Relaxed structures: Pna21 MgSiN2(100) on I41/a SrAu2O4(100)

2 cells of MgSiN2(100) on 1 of SrAu2O4(100), with [010] along [010]; the film is strained by +2.5% and −4.2% in the plane and +1.3% along its normal. The learned potential PET-MAD placed the film on the substrate, for up to three pairs of terminations. DFT then relaxed up to 6 Å on each side of the interface, with the rest of the substrate held and the rest of the film rigid, and the same atoms of each slab alone.

The strained slab of Pna21 MgSiN2(100) alone (28 Mg, 56 N and 28 Si atoms), relaxed in r2SCAN+rVV10:
112
Lattice="6.1756 0 0 0 10.201 0 0 0 30.24" pbc="T T F"
Mg 4.859 1.067 6.586
N 4.746 4.182 6.551
Mg 4.859 6.168 6.586
N 4.746 9.282 6.551
N 1.935 4.507 6.901
N 1.935 9.608 6.901
Si 1.822 1.02 7.128
Si 1.822 6.12 7.128
N 3.175 1.955 7.352
Si 3.405 3.734 7.422
N 3.175 7.056 7.352
Si 3.405 8.834 7.422
Mg 0.198 3.713 7.524
Mg 0.198 8.813 7.524
N 0.369 1.627 7.729
N 0.369 6.728 7.729
N 3.46 4.12 9.193
N 3.46 9.221 9.193
Si 0.208 1.111 9.441
Mg 3.346 1.141 9.351
Si 0.208 6.212 9.441
Mg 3.346 6.241 9.351
N 0.051 4.487 9.509
N 0.051 9.588 9.509
N 5.031 1.941 10.081
N 5.031 7.041 10.081
Si 4.84 3.684 10.155
Si 4.84 8.784 10.155
Mg 1.775 3.707 10.263
Mg 1.775 8.807 10.263
N 1.6 1.59 10.384
N 1.6 6.691 10.384
N 4.683 4.14 11.848
N 4.683 9.241 11.848
Mg 4.873 1.158 11.966
Mg 4.873 6.259 11.966
Si 1.766 1.123 12.077
Si 1.766 6.224 12.077
N 1.94 4.488 12.178
N 1.94 9.588 12.178
N 3.147 1.933 12.732
N 3.147 7.034 12.732
Si 3.314 3.672 12.834
Si 3.314 8.772 12.834
Mg 0.209 3.707 12.94
Mg 0.209 8.807 12.94
N 0.394 1.594 13.06
N 0.394 6.695 13.06
N 3.483 4.145 14.514
N 3.483 9.246 14.514
Mg 3.295 1.155 14.635
Mg 3.295 6.255 14.635
Si 0.226 1.122 14.741
Si 0.226 6.223 14.741
N 0.059 4.484 14.841
N 0.059 9.584 14.841
N 5.026 1.937 15.396
N 5.026 7.037 15.396
Si 4.854 3.673 15.497
Si 4.854 8.773 15.497
Mg 1.786 3.709 15.609
Mg 1.786 8.81 15.609
N 1.594 1.591 15.727
N 1.594 6.691 15.727
N 4.683 4.14 17.179
N 4.683 9.241 17.179
Mg 4.873 1.158 17.298
Mg 4.873 6.259 17.298
Si 1.766 1.123 17.408
Si 1.766 6.224 17.408
N 1.94 4.488 17.509
N 1.94 9.588 17.509
N 3.147 1.933 18.064
N 3.147 7.034 18.064
Si 3.314 3.672 18.165
Si 3.314 8.772 18.165
Mg 0.209 3.707 18.271
Mg 0.209 8.807 18.271
N 0.394 1.594 18.391
N 0.394 6.695 18.391
N 3.483 4.142 19.855
N 3.483 9.242 19.855
Mg 3.306 1.153 19.974
Mg 3.306 6.253 19.974
Si 0.24 1.137 20.08
Si 0.24 6.237 20.08
N 0.051 4.495 20.155
N 0.051 9.595 20.155
N 5.029 1.938 20.726
N 5.029 7.039 20.726
Si 4.875 3.66 20.796
Si 4.875 8.76 20.796
Mg 1.737 3.695 20.879
Mg 1.737 8.796 20.879
N 1.621 1.572 21.044
N 1.621 6.673 21.044
N 4.715 4.17 22.512
N 4.715 9.27 22.512
Mg 4.887 1.155 22.711
Mg 4.887 6.256 22.711
Si 1.675 1.178 22.814
Si 1.675 6.278 22.814
N 1.909 4.498 22.881
N 1.909 9.599 22.881
Si 3.262 3.561 23.102
Si 3.262 8.662 23.102
N 3.147 1.95 23.338
N 3.147 7.051 23.338
Mg 0.228 3.604 23.645
Mg 0.228 8.704 23.645
N 0.338 1.619 23.688
N 0.338 6.719 23.688
